Relaxed crystal structures

NaGdO2 (I41/amd), relaxed in PBE:
{"group": "I4_1/amd", "origin": 2, "cell": {"a": 4.677, "c": 10.631}, "sites": [["Na", "4a", 0, 0.75, 0.125], ["Gd", "4b", 0, 0.25, 0.375], ["O", "8e", 0, 0.25, 0.1553]]}

EuGdAlO4 (I4mm), relaxed in PBE:
{"group": "I4mm", "cell": {"a": 3.736, "c": 12.214}, "sites": [["Al", "2a", 0, 0, 0], ["Gd", "2a", 0, 0, 0.3573], ["Eu", "2a", 0, 0, 0.6437], ["O", "4b", 0, 0.5, 0.9939], ["O", "2a", 0, 0, 0.1663], ["O", "2a", 0, 0, 0.8363]]}

Gd2MgMnO6 (P21/c), relaxed in PBE:
{"group": "P2_1/n", "cell": {"a": 5.341, "b": 5.576, "c": 7.648, "beta": 89.89}, "sites": [["Gd", "4e", 0.9846, 0.0613, 0.2509], ["Mg", "2b", 0.5, 0, 0], ["Mn", "2c", 0.5, 0, 0.5], ["O", "4e", 0.0978, 0.4683, 0.2398], ["O", "4e", 0.7103, 0.3085, 0.0489], ["O", "4e", 0.6883, 0.2874, 0.4465]]}

Gd2NiO4 (I4/mmm), relaxed in PBE:
{"group": "I4/mmm", "cell": {"a": 3.867, "c": 12.085}, "sites": [["Gd", "4e", 0, 0, 0.349], ["Ni", "2a", 0, 0, 0], ["O", "4c", 0, 0.5, 0], ["O", "4d", 0, 0.5, 0.25]]}
